Relaxed structures from a DFT study of B substituting for Si at the Σ5 (310)[001] symmetric tilt grain boundary in fluorite CoSi2

They can include metastable forms and reference structures, such as a clean host or a free molecule. Learned potentials proposed many of the starting structures, and made any amorphous part.

A periodic cell (BCo58Si115), relaxed in r2SCAN with the first 30 atoms held:
174
Lattice="10.6311 0 0 0 8.4046 0 0 0 24.8159" pbc="T T T"
Co 2.725 0.786 0.029
Si 3.656 7.072 0.006
Co 8.019 0.847 0.064
Si 0.061 6.964 0.959
Si 1.296 2.67 1.147
Si 9.299 2.707 1.142
Si 6.72 2.503 1.173
Si 3.938 2.69 1.153
Co 5.468 6.508 1.215
Co 7.831 4.404 1.833
Si 4.041 0.046 1.969
Si 6.635 0.032 1.978
Si 9.235 0.237 1.963
Si 1.421 0.259 1.953
Co 2.629 4.325 1.968
Co 8.079 4.057 22.852
Si 1.355 8.123 22.975
Si 9.35 8.109 22.986
Si 1.401 2.174 23.518
Si 9.254 2.189 23.509
Co 5.449 6.568 23.541
Si 6.733 2.352 23.583
Si 3.936 2.537 23.591
Co 0.077 6.292 23.7
Co 10.608 3.738 24.37
Si 6.377 4.64 24.621
Co 4.04 4.792 24.641
Si 8.87 5.306 24.746
Si 1.798 5.151 24.792
Si 7.248 7.15 24.793
Co 5.314 1.775 2.721
Co 10.605 1.852 2.808
Si 1.357 5.994 2.816
Si 9.256 6 2.775
Si 3.976 5.969 2.879
Si 6.673 6.005 3.007
Si 9.232 3.529 3.616
Co 2.652 7.717 3.635
Si 1.339 3.507 3.661
Si 3.982 3.471 3.669
Si 6.61 3.483 3.655
Co 8.001 7.725 3.671
Co 10.595 5.193 4.437
Si 1.306 0.981 4.503
Si 3.994 0.979 4.495
Si 6.622 0.975 4.506
Si 9.308 1 4.519
Co 5.3 5.147 4.567
Co 2.66 2.643 5.344
Co 7.942 2.663 5.323
Si 1.314 6.864 5.327
Si 3.971 6.861 5.349
Si 6.632 6.875 5.369
Si 9.3 6.87 5.351
Si 1.319 4.357 6.128
Si 9.277 4.356 6.144
Co 5.303 0.145 6.197
Co 10.617 0.13 6.199
Si 3.965 4.319 6.216
Si 6.639 4.333 6.23
Si 1.321 1.81 7.017
Si 9.27 1.823 7.03
Co 2.632 6.024 7.026
Co 7.97 6.049 7.027
Si 3.965 1.809 7.069
Si 6.637 1.825 7.068
Co 0.001 3.521 7.798
Co 5.303 3.509 7.928
Si 1.297 7.698 7.877
Si 3.979 7.689 7.878
Si 6.617 7.702 7.9
Si 9.288 7.731 7.897
Co 2.603 0.934 8.749
Si 1.297 5.203 8.679
Si 3.923 5.155 8.703
Si 6.679 5.17 8.693
Si 9.335 5.225 8.652
Co 7.957 0.98 8.784
Si 1.303 2.667 9.479
Si 3.904 2.667 9.517
Si 9.308 2.688 9.477
Co 5.283 6.793 9.614
Co 10.624 6.938 9.638
Si 6.642 2.742 9.668
Si 3.905 0.09 10.412
Si 6.576 0.098 10.366
Co 2.545 4.317 10.441
Co 8.125 4.398 10.355
Si 1.302 0.303 10.575
Si 9.286 0.316 10.567
Si 1.506 6.271 11.108
Si 9.068 6.32 11.107
Co 5.155 1.8 11.182
Si 6.631 5.883 11.189
Si 3.95 5.98 11.177
Co 10.623 2.137 11.296
Co 10.588 4.837 11.763
Si 4.124 3.643 12.232
Co 6.577 3.603 12.241
Si 8.868 3.322 12.341
B 4.024 0.737 12.395
Si 6.992 1.361 12.414
Si 1.577 3.377 12.406
Co 2.77 7.598 12.442
Co 7.856 7.666 12.454
Si 0.004 1.437 13.353
Si 1.306 5.725 13.51
Si 9.328 5.759 13.519
Co 5.133 1.843 13.58
Si 6.681 5.725 13.565
Si 3.933 5.856 13.588
Co 2.751 3.998 14.23
Si 1.443 8.192 14.332
Si 9.201 8.185 14.339
Co 8.014 4.085 14.351
Si 3.982 8.378 14.355
Si 6.581 8.357 14.388
Co 5.307 6.627 15.137
Si 1.368 2.408 15.189
Si 9.283 2.422 15.209
Si 6.631 2.453 15.247
Co 0.031 6.582 15.165
Si 3.964 2.416 15.379
Co 7.97 0.71 16.027
Si 1.38 4.894 16.013
Si 9.3 4.915 16.044
Co 2.646 0.694 16.059
Si 3.999 4.923 16.053
Si 6.653 4.935 16.066
Co 0.029 3.225 16.844
Si 1.325 7.418 16.887
Si 4.009 7.435 16.907
Si 6.632 7.436 16.891
Si 9.321 7.434 16.872
Co 5.323 3.269 16.955
Si 1.334 1.542 17.738
Si 6.649 1.558 17.736
Si 9.307 1.553 17.717
Co 2.674 5.753 17.719
Co 7.975 5.774 17.732
Si 3.998 1.544 17.76
Si 1.344 4.059 18.548
Si 9.302 4.056 18.529
Si 3.986 4.083 18.617
Si 6.658 4.099 18.605
Co 0.008 8.271 18.562
Co 5.328 8.269 18.599
Co 2.661 2.374 19.423
Co 7.978 2.392 19.422
Si 1.345 6.585 19.418
Si 9.31 6.592 19.412
Si 3.99 6.59 19.455
Si 6.666 6.599 19.458
Si 1.356 0.674 20.239
Si 9.306 0.706 20.214
Co 10.618 4.878 20.212
Si 4.012 0.72 20.296
Si 6.644 0.724 20.276
Co 5.316 4.902 20.323
Si 1.28 3.162 21.061
Si 3.928 3.249 21.105
Si 6.695 3.249 21.112
Si 9.331 3.178 21.083
Co 2.672 7.445 21.167
Co 8.033 7.473 21.154
Si 1.322 5.748 21.845
Si 6.734 5.715 21.894
Si 9.333 5.728 21.911
Co -0.001 1.367 21.956
Co 5.317 1.629 22.032
Si 3.961 5.666 22.05
Si 6.659 8.319 22.749
Co 2.457 4.042 22.774
Si 4.029 8.317 22.78

A periodic cell (BCo58Si115), relaxed in r2SCAN with the first 30 atoms held:
174
Lattice="10.6311 0 0 0 8.4046 0 0 0 24.8159" pbc="T T T"
Co 2.725 0.786 0.029
Si 3.656 7.072 0.006
Co 8.019 0.847 0.064
Si 0.061 6.964 0.959
Si 1.296 2.67 1.147
Si 9.299 2.707 1.142
Si 6.72 2.503 1.173
Si 3.938 2.69 1.153
Co 5.468 6.508 1.215
Co 7.831 4.404 1.833
Si 4.041 0.046 1.969
Si 6.635 0.032 1.978
Si 9.235 0.237 1.963
Si 1.421 0.259 1.953
Co 2.629 4.325 1.968
Co 8.079 4.057 22.852
Si 1.355 8.123 22.975
Si 9.35 8.109 22.986
Si 1.401 2.174 23.518
Si 9.254 2.189 23.509
Co 5.449 6.568 23.541
Si 6.733 2.352 23.583
Si 3.936 2.537 23.591
Co 0.077 6.292 23.7
Co 10.608 3.738 24.37
Si 6.377 4.64 24.621
Co 4.04 4.792 24.641
Si 8.87 5.306 24.746
Si 1.798 5.151 24.792
Si 7.248 7.15 24.793
Co 5.315 1.775 2.723
Co 10.605 1.847 2.813
Si 1.357 5.993 2.816
Si 9.256 5.999 2.776
Si 3.978 5.969 2.88
Si 6.674 6.005 3.009
Si 9.231 3.525 3.618
Co 2.651 7.716 3.636
Si 1.341 3.505 3.663
Si 3.982 3.472 3.671
Si 6.612 3.482 3.658
Co 8.003 7.724 3.674
Co 10.595 5.191 4.436
Si 1.301 0.972 4.515
Si 3.996 0.978 4.496
Si 6.623 0.972 4.508
Si 9.317 0.99 4.533
Co 5.303 5.148 4.571
Co 2.659 2.64 5.343
Co 7.944 2.66 5.328
Si 1.315 6.858 5.328
Si 3.971 6.861 5.348
Si 6.641 6.872 5.38
Si 9.302 6.867 5.355
Si 1.323 4.357 6.127
Si 9.28 4.353 6.143
Co 5.303 0.144 6.202
Co 10.623 0.108 6.23
Si 3.962 4.319 6.215
Si 6.644 4.336 6.23
Si 1.323 1.802 7.021
Si 9.275 1.803 7.026
Co 2.632 6.027 7.027
Co 7.984 6.048 7.044
Si 3.962 1.812 7.069
Si 6.639 1.82 7.073
Co 0.005 3.506 7.78
Co 5.301 3.515 7.925
Si 1.297 7.679 7.931
Si 3.972 7.696 7.872
Si 6.617 7.693 7.902
Si 9.331 7.696 7.962
Si 1.298 5.189 8.687
Si 3.918 5.17 8.712
Si 6.674 5.176 8.697
Si 9.353 5.206 8.659
Co 2.595 0.945 8.759
Co 7.971 0.948 8.781
Si 9.305 2.669 9.441
Si 1.288 2.674 9.509
Si 3.859 2.732 9.501
Si 6.667 2.731 9.634
Co 5.28 6.799 9.624
Co 0.071 6.829 9.73
Si 3.974 0.121 10.346
Co 8.135 4.375 10.341
Si 6.578 0.105 10.381
Co 2.5 4.401 10.444
Si 1.316 0.158 10.584
Si 9.313 0.269 10.562
Co 5.159 1.881 11.129
Si 3.794 6.098 11.135
Si 9.076 6.279 11.121
Si 6.62 5.858 11.179
B 1.534 6.276 11.179
Co 10.56 2.13 11.271
Co 0.118 4.877 11.639
Co 6.599 3.636 12.237
Si 4.239 3.801 12.192
Si 1.696 3.204 12.326
Si 8.905 3.372 12.336
Si 3.352 1.304 12.378
Si 6.957 1.376 12.404
Co 2.604 7.587 12.426
Co 7.85 7.666 12.437
Si 10.566 1.474 13.35
Si 1.331 5.759 13.387
Si 9.376 5.736 13.489
Co 5.142 1.926 13.611
Si 6.686 5.744 13.557
Si 3.908 5.924 13.56
Co 2.769 4.035 14.215
Co 8.025 4.109 14.338
Si 1.4 8.204 14.338
Si 9.191 8.178 14.329
Si 3.987 8.398 14.364
Si 6.571 8.39 14.368
Co 0.032 6.572 15.134
Co 5.304 6.652 15.116
Si 1.362 2.434 15.169
Si 9.274 2.437 15.213
Si 6.655 2.473 15.25
Si 3.94 2.434 15.395
Co 7.969 0.716 16.022
Si 1.388 4.907 15.974
Si 4.005 4.946 16.038
Si 9.301 4.926 16.036
Co 2.625 0.707 16.058
Si 6.652 4.957 16.05
Co 0.03 3.239 16.836
Co 5.326 3.285 16.944
Si 1.318 7.413 16.869
Si 6.629 7.447 16.883
Si 9.322 7.436 16.854
Si 4.001 7.452 16.898
Si 1.327 1.554 17.737
Si 6.647 1.567 17.731
Si 9.308 1.561 17.711
Co 2.676 5.76 17.706
Co 7.972 5.783 17.723
Si 3.995 1.554 17.758
Si 1.346 4.07 18.538
Si 9.301 4.065 18.523
Co 0.006 8.272 18.547
Si 3.985 4.09 18.613
Si 6.658 4.107 18.601
Co 5.325 8.277 18.593
Co 2.659 2.381 19.42
Co 7.978 2.398 19.416
Si 1.346 6.589 19.409
Si 3.987 6.596 19.448
Si 9.309 6.597 19.406
Si 6.665 6.606 19.453
Si 1.353 0.677 20.232
Si 9.307 0.709 20.205
Co 10.618 4.883 20.208
Si 4.009 0.725 20.292
Si 6.643 0.729 20.272
Co 5.316 4.908 20.319
Si 1.279 3.165 21.058
Si 9.331 3.18 21.079
Si 3.928 3.253 21.103
Si 6.694 3.252 21.109
Co 2.67 7.448 21.165
Co 8.034 7.477 21.151
Si 1.321 5.751 21.841
Si 6.734 5.718 21.891
Si 9.332 5.73 21.908
Co 10.63 1.367 21.953
Co 5.317 1.63 22.03
Si 3.96 5.669 22.049
Si 6.659 8.32 22.747
Co 2.457 4.043 22.772
Si 4.029 8.318 22.778

A periodic cell (BCo58Si115), relaxed in r2SCAN with the first 30 atoms held:
174
Lattice="10.6311 0 0 0 8.4046 0 0 0 24.8159" pbc="T T T"
Co 2.725 0.786 0.029
Si 3.656 7.072 0.006
Co 8.019 0.847 0.064
Si 0.061 6.964 0.959
Si 1.296 2.67 1.147
Si 9.299 2.707 1.142
Si 6.72 2.503 1.173
Si 3.938 2.69 1.153
Co 5.468 6.508 1.215
Co 7.831 4.404 1.833
Si 4.041 0.046 1.969
Si 6.635 0.032 1.978
Si 9.235 0.237 1.963
Si 1.421 0.259 1.953
Co 2.629 4.325 1.968
Co 8.079 4.057 22.852
Si 1.355 8.123 22.975
Si 9.35 8.109 22.986
Si 1.401 2.174 23.518
Si 9.254 2.189 23.509
Co 5.449 6.568 23.541
Si 6.733 2.352 23.583
Si 3.936 2.537 23.591
Co 0.077 6.292 23.7
Co 10.608 3.738 24.37
Si 6.377 4.64 24.621
Co 4.04 4.792 24.641
Si 8.87 5.306 24.746
Si 1.798 5.151 24.792
Si 7.248 7.15 24.793
Co 5.315 1.776 2.72
Co 10.607 1.853 2.807
Si 1.358 5.995 2.816
Si 9.258 6 2.778
Si 3.977 5.969 2.878
Si 6.676 6.007 3.007
Si 9.235 3.53 3.616
Co 2.655 7.718 3.635
Si 1.343 3.507 3.663
Si 3.985 3.473 3.669
Si 6.613 3.483 3.656
Co 8.002 7.726 3.671
Co 10.6 5.192 4.44
Si 1.313 0.986 4.5
Si 3.999 0.982 4.495
Si 6.623 0.976 4.505
Si 9.311 1 4.515
Co 5.303 5.149 4.566
Co 2.667 2.646 5.345
Co 7.946 2.663 5.323
Si 1.321 6.864 5.327
Si 3.977 6.864 5.346
Si 9.302 6.873 5.348
Si 6.637 6.876 5.374
Si 1.331 4.363 6.133
Si 9.285 4.354 6.145
Co 5.305 0.149 6.2
Co 10.625 0.135 6.189
Si 3.974 4.319 6.222
Si 6.643 4.334 6.225
Si 1.328 1.818 7.02
Si 9.279 1.822 7.019
Co 2.648 6.03 7.031
Co 7.975 6.039 7.025
Si 3.972 1.82 7.073
Si 6.642 1.823 7.068
Co 0.011 3.527 7.801
Co 5.322 3.514 7.932
Si 1.314 7.707 7.858
Si 3.99 7.696 7.88
Si 6.623 7.695 7.905
Si 9.277 7.734 7.869
Si 1.298 5.22 8.681
Si 3.939 5.164 8.712
Si 6.708 5.161 8.707
Si 9.339 5.229 8.662
Co 2.604 0.949 8.761
Co 7.957 0.966 8.778
Si 9.31 2.659 9.432
Si 1.296 2.689 9.513
Si 3.927 2.684 9.521
Co 5.324 6.798 9.626
Co 10.609 6.99 9.596
Si 6.664 2.73 9.68
Si 3.989 0.105 10.34
Co 8.161 4.339 10.377
Co 2.561 4.352 10.444
Si 6.645 0.117 10.452
Si 1.268 0.297 10.556
Si 9.251 0.285 10.595
Si 1.432 6.245 11.103
Si 9.147 6.245 11.123
Co 5.242 1.821 11.19
Si 6.649 5.822 11.187
Si 3.924 6.055 11.177
Co 10.525 2.124 11.294
Co 0.026 4.719 11.873
Co 6.556 3.62 12.248
Si 4.221 3.756 12.218
Si 1.737 3.113 12.336
B 6.507 0.869 12.414
Si 3.379 1.254 12.385
Si 8.841 3.326 12.397
Co 7.776 7.608 12.412
Co 2.636 7.555 12.486
Si 10.531 1.424 13.355
Si 1.313 5.705 13.529
Si 9.332 5.717 13.539
Co 5.224 1.833 13.586
Si 6.661 5.708 13.571
Si 3.915 5.898 13.595
Co 2.762 4.014 14.242
Si 9.156 8.145 14.323
Si 6.59 8.396 14.32
Co 7.987 4.076 14.366
Si 1.391 8.181 14.36
Si 3.99 8.367 14.393
Co 5.316 6.642 15.141
Si 1.364 2.405 15.18
Si 6.644 2.446 15.244
Si 9.264 2.417 15.211
Co 0.003 6.565 15.185
Si 3.969 2.401 15.373
Co 7.96 0.698 16.018
Si 1.377 4.887 16.014
Co 2.626 0.69 16.068
Si 4.007 4.923 16.052
Si 6.646 4.939 16.072
Si 9.28 4.902 16.058
Co 0.023 3.218 16.84
Si 1.315 7.406 16.891
Si 4.003 7.438 16.909
Si 6.628 7.434 16.895
Si 9.304 7.429 16.879
Co 5.322 3.265 16.954
Si 1.326 1.541 17.744
Si 9.3 1.544 17.711
Si 6.646 1.55 17.731
Co 2.675 5.748 17.716
Co 7.966 5.768 17.746
Si 3.991 1.542 17.76
Si 9.298 4.05 18.531
Si 1.341 4.056 18.545
Si 3.984 4.077 18.618
Si 6.653 4.092 18.609
Co 0.002 8.266 18.562
Co 5.322 8.268 18.603
Co 2.656 2.373 19.424
Co 7.976 2.385 19.418
Si 1.344 6.581 19.416
Si 9.306 6.59 19.417
Si 3.986 6.587 19.456
Si 6.659 6.598 19.463
Si 1.351 0.671 20.241
Si 9.305 0.702 20.216
Co 10.617 4.875 20.21
Si 4.007 0.719 20.296
Si 6.64 0.721 20.278
Co 5.313 4.898 20.325
Si 1.278 3.16 21.062
Si 3.924 3.247 21.107
Si 6.695 3.246 21.111
Si 9.328 3.175 21.081
Co 2.669 7.442 21.169
Co 8.03 7.471 21.157
Si 1.319 5.747 21.844
Si 6.732 5.713 21.895
Si 9.332 5.727 21.911
Co 10.629 1.368 21.957
Co 5.316 1.628 22.033
Si 3.96 5.664 22.052
Co 2.455 4.042 22.774
Si 4.028 8.316 22.779
Si 6.658 8.32 22.751

A periodic cell (BCo58Si115), relaxed in r2SCAN with the first 30 atoms held:
174
Lattice="10.6311 0 0 0 8.4046 0 0 0 24.8159" pbc="T T T"
Co 2.725 0.786 0.029
Si 3.656 7.072 0.006
Co 8.019 0.847 0.064
Si 0.061 6.964 0.959
Si 1.296 2.67 1.147
Si 9.299 2.707 1.142
Si 6.72 2.503 1.173
Si 3.938 2.69 1.153
Co 5.468 6.508 1.215
Co 7.831 4.404 1.833
Si 4.041 0.046 1.969
Si 6.635 0.032 1.978
Si 9.235 0.237 1.963
Si 1.421 0.259 1.953
Co 2.629 4.325 1.968
Co 8.079 4.057 22.852
Si 1.355 8.123 22.975
Si 9.35 8.109 22.986
Si 1.401 2.174 23.518
Si 9.254 2.189 23.509
Co 5.449 6.568 23.541
Si 6.733 2.352 23.583
Si 3.936 2.537 23.591
Co 0.077 6.292 23.7
Co 10.608 3.738 24.37
Si 6.377 4.64 24.621
Co 4.04 4.792 24.641
Si 8.87 5.306 24.746
Si 1.798 5.151 24.792
Si 7.248 7.15 24.793
Co 5.315 1.776 2.723
Co 10.607 1.848 2.813
Si 1.361 5.995 2.815
Si 9.258 5.999 2.776
Si 3.978 5.969 2.881
Si 6.673 6.004 3.008
Si 9.236 3.527 3.616
Co 2.654 7.718 3.638
Si 1.345 3.504 3.664
Si 3.983 3.472 3.67
Si 6.613 3.483 3.659
Co 8.004 7.724 3.67
Co 10.602 5.194 4.434
Si 1.305 0.974 4.518
Si 3.998 0.979 4.498
Si 6.625 0.973 4.505
Si 9.319 0.989 4.531
Co 5.3 5.146 4.573
Co 2.667 2.644 5.35
Co 7.95 2.657 5.324
Si 1.32 6.862 5.333
Si 9.303 6.867 5.347
Si 3.97 6.861 5.354
Si 6.637 6.875 5.371
Si 1.332 4.362 6.123
Si 9.286 4.35 6.133
Co 5.308 0.147 6.2
Co 10.62 0.107 6.229
Si 3.973 4.322 6.23
Si 6.648 4.331 6.225
Si 1.326 1.796 7.017
Si 9.28 1.809 7.03
Co 2.633 6.034 7.045
Co 7.978 6.043 7.021
Si 3.972 1.812 7.07
Si 6.65 1.82 7.069
Co 0.015 3.507 7.776
Co 5.338 3.511 7.94
Si 1.255 7.664 7.948
Si 3.99 7.691 7.878
Si 6.637 7.708 7.89
Si 9.289 7.714 7.942
Si 9.342 5.192 8.617
Si 1.289 5.193 8.682
Si 3.968 5.179 8.7
Si 6.718 5.178 8.716
Co 2.586 0.919 8.753
Co 7.971 0.983 8.795
Si 1.301 2.682 9.495
Si 3.886 2.686 9.473
Si 9.317 2.68 9.459
Co 5.338 6.809 9.62
Si 6.724 2.807 9.693
Co 10.515 6.817 9.735
Si 3.983 0.108 10.348
Si 6.589 0.13 10.376
Co 2.582 4.366 10.404
Co 8.242 4.462 10.389
Si 1.229 0.261 10.522
Si 9.24 0.155 10.613
Co 5.178 1.88 11.126
Si 1.512 6.26 11.107
Si 6.799 5.963 11.159
Si 3.962 6.058 11.172
B 9.061 6.319 11.208
Co 10.561 2.115 11.268
Co 10.531 4.88 11.669
Co 6.61 3.637 12.219
Si 4.243 3.781 12.206
Si 1.665 3.255 12.292
Si 3.374 1.305 12.378
Si 6.979 1.375 12.408
Si 8.882 3.326 12.362
Co 7.903 7.654 12.418
Co 2.662 7.595 12.479
Si 10.57 1.47 13.351
Si 9.297 5.822 13.39
Si 1.272 5.69 13.479
Si 6.667 5.727 13.537
Co 5.156 1.93 13.611
Si 3.901 5.914 13.58
Co 2.761 4.013 14.204
Co 8.022 4.123 14.344
Si 1.398 8.194 14.346
Si 9.195 8.186 14.338
Si 4 8.397 14.377
Si 6.581 8.38 14.36
Co 0.002 6.568 15.137
Co 5.311 6.644 15.119
Si 1.357 2.419 15.18
Si 9.268 2.442 15.204
Si 6.658 2.477 15.255
Si 3.939 2.423 15.395
Co 7.963 0.718 16.023
Si 1.371 4.898 15.987
Si 4 4.939 16.037
Si 9.289 4.927 16.036
Co 2.624 0.698 16.066
Si 6.65 4.956 16.054
Co 0.021 3.234 16.838
Co 5.32 3.282 16.944
Si 1.307 7.409 16.87
Si 4.001 7.444 16.898
Si 6.628 7.446 16.886
Si 9.31 7.434 16.86
Si 1.322 1.55 17.739
Si 6.642 1.565 17.734
Si 9.302 1.559 17.712
Co 2.668 5.754 17.701
Co 7.966 5.781 17.732
Si 3.992 1.551 17.761
Si 1.339 4.065 18.542
Si 9.296 4.063 18.524
Co 0.001 8.27 18.548
Si 3.982 4.088 18.614
Si 6.652 4.104 18.602
Co 5.321 8.274 18.594
Co 2.655 2.38 19.421
Co 7.974 2.396 19.417
Si 1.343 6.587 19.409
Si 3.981 6.592 19.446
Si 9.305 6.595 19.409
Si 6.66 6.604 19.457
Si 1.349 0.674 20.232
Si 9.304 0.708 20.208
Co 10.616 4.881 20.209
Si 4.007 0.724 20.294
Si 6.64 0.726 20.273
Co 5.311 4.906 20.32
Si 1.276 3.164 21.06
Si 9.329 3.179 21.079
Si 3.925 3.251 21.104
Si 6.692 3.252 21.11
Co 2.668 7.447 21.164
Co 8.031 7.475 21.153
Si 1.319 5.749 21.841
Si 6.732 5.717 21.892
Si 9.331 5.73 21.909
Co 10.629 1.367 21.953
Co 5.316 1.63 22.031
Si 3.958 5.668 22.05
Si 6.658 8.32 22.749
Co 2.455 4.043 22.773
Si 4.028 8.316 22.777

A periodic cell (BCo58Si115), relaxed in r2SCAN with the first 30 atoms held:
174
Lattice="10.6311 0 0 0 8.4046 0 0 0 24.8159" pbc="T T T"
Co 2.725 0.786 0.029
Si 3.656 7.072 0.006
Co 8.019 0.847 0.064
Si 0.061 6.964 0.959
Si 1.296 2.67 1.147
Si 9.299 2.707 1.142
Si 6.72 2.503 1.173
Si 3.938 2.69 1.153
Co 5.468 6.508 1.215
Co 7.831 4.404 1.833
Si 4.041 0.046 1.969
Si 6.635 0.032 1.978
Si 9.235 0.237 1.963
Si 1.421 0.259 1.953
Co 2.629 4.325 1.968
Co 8.079 4.057 22.852
Si 1.355 8.123 22.975
Si 9.35 8.109 22.986
Si 1.401 2.174 23.518
Si 9.254 2.189 23.509
Co 5.449 6.568 23.541
Si 6.733 2.352 23.583
Si 3.936 2.537 23.591
Co 0.077 6.292 23.7
Co 10.608 3.738 24.37
Si 6.377 4.64 24.621
Co 4.04 4.792 24.641
Si 8.87 5.306 24.746
Si 1.798 5.151 24.792
Si 7.248 7.15 24.793
Co 5.314 1.773 2.724
Co 10.605 1.851 2.807
Si 1.35 5.986 2.822
Si 9.258 5.994 2.784
Si 3.978 5.964 2.88
Si 6.67 6 3.01
Si 9.228 3.523 3.623
Co 2.653 7.71 3.637
Si 1.343 3.501 3.669
Si 3.977 3.463 3.677
Si 6.613 3.475 3.661
Co 7.996 7.72 3.675
Si 1.309 0.978 4.497
Si 3.998 0.971 4.501
Si 6.612 0.965 4.517
Si 9.302 1 4.511
Co 10.593 5.178 4.453
Co 5.3 5.136 4.571
Co 7.941 2.653 5.333
Si 1.319 6.846 5.326
Co 2.658 2.631 5.355
Si 3.97 6.846 5.352
Si 6.632 6.862 5.379
Si 9.289 6.855 5.354
Co 5.294 0.132 6.219
Co 10.615 0.13 6.17
Si 1.31 4.335 6.153
Si 3.975 4.295 6.226
Si 6.628 4.313 6.241
Si 9.286 4.333 6.17
Si 1.311 1.808 7.033
Si 9.274 1.815 7.04
Co 2.647 5.991 7.035
Co 7.961 6.016 7.039
Si 3.941 1.785 7.087
Si 6.643 1.802 7.077
Si 1.319 7.673 7.797
Si 9.264 7.717 7.842
Co 0 3.507 7.854
Si 3.972 7.669 7.894
Si 6.615 7.675 7.912
Co 5.301 3.474 7.951
Si 3.921 5.13 8.733
Si 6.693 5.136 8.719
Si 1.293 5.204 8.704
Si 9.345 5.233 8.68
Co 2.549 0.901 8.789
Co 7.968 0.946 8.795
Si 9.325 2.627 9.524
Si 3.858 2.662 9.508
Co 0.007 7.048 9.549
Si 1.255 2.642 9.585
Co 5.299 6.76 9.64
Si 6.677 2.725 9.669
Si 3.953 0.065 10.37
Si 6.59 0.069 10.386
Co 8.167 4.352 10.392
Co 2.538 4.305 10.481
Si 9.276 0.26 10.632
Si 1.264 0.267 10.678
Co 5.168 1.837 11.145
Si 1.359 6.176 11.101
Si 9.245 6.202 11.106
Si 6.689 5.856 11.192
Si 3.887 6.024 11.185
Co 10.54 2.058 11.432
Co 0.023 4.646 12.018
Co 6.595 3.607 12.263
Si 4.243 3.757 12.257
Si 3.371 1.25 12.4
Si 6.981 1.333 12.405
Si 8.852 3.208 12.442
Co 7.928 7.635 12.43
Si 1.668 2.974 12.508
Co 2.599 7.555 12.457
B 10.628 1.561 13.536
Si 1.33 5.769 13.549
Si 9.324 5.821 13.55
Co 5.171 1.883 13.623
Si 6.705 5.743 13.565
Si 3.902 5.924 13.588
Si 9.324 8.337 14.238
Co 2.768 4.046 14.255
Si 1.306 8.33 14.264
Co 8.033 4.117 14.369
Si 3.989 8.383 14.385
Si 6.603 8.374 14.367
Si 1.319 2.421 15.105
Si 9.358 2.422 15.102
Co 5.321 6.652 15.125
Co 0.022 6.653 15.174
Si 6.667 2.483 15.252
Si 3.945 2.438 15.393
Co 2.605 0.726 16.035
Co 8.011 0.746 15.979
Si 1.382 4.936 16.003
Si 9.308 4.958 16.045
Si 4.014 4.953 16.054
Si 6.659 4.961 16.065
Co 0.035 3.259 16.807
Co 5.33 3.288 16.945
Si 1.328 7.444 16.885
Si 3.999 7.473 16.888
Si 6.655 7.477 16.867
Si 9.314 7.469 16.864
Si 1.323 1.574 17.727
Si 3.989 1.562 17.746
Si 6.668 1.572 17.709
Si 9.322 1.585 17.689
Co 2.683 5.781 17.714
Co 7.975 5.803 17.732
Si 1.348 4.08 18.53
Si 9.306 4.075 18.511
Si 3.989 4.101 18.611
Si 6.663 4.12 18.598
Co 0.008 8.295 18.563
Co 5.333 8.293 18.578
Co 2.66 2.391 19.414
Co 7.982 2.407 19.405
Si 1.346 6.603 19.411
Si 3.998 6.611 19.449
Si 9.315 6.611 19.407
Si 6.663 6.618 19.453
Si 1.36 0.691 20.236
Si 9.304 0.723 20.206
Co 10.621 4.888 20.201
Si 4.014 0.733 20.285
Si 6.646 0.738 20.267
Co 5.319 4.916 20.319
Si 1.28 3.172 21.057
Si 9.332 3.187 21.075
Si 3.93 3.259 21.101
Si 6.697 3.256 21.105
Co 8.035 7.484 21.15
Co 2.674 7.456 21.163
Si 1.324 5.755 21.838
Si 6.739 5.724 21.891
Si 9.333 5.732 21.904
Co 10.63 1.371 21.954
Co 5.319 1.634 22.027
Si 3.959 5.673 22.047
Si 6.659 8.322 22.747
Co 2.457 4.045 22.771
Si 4.031 8.322 22.777
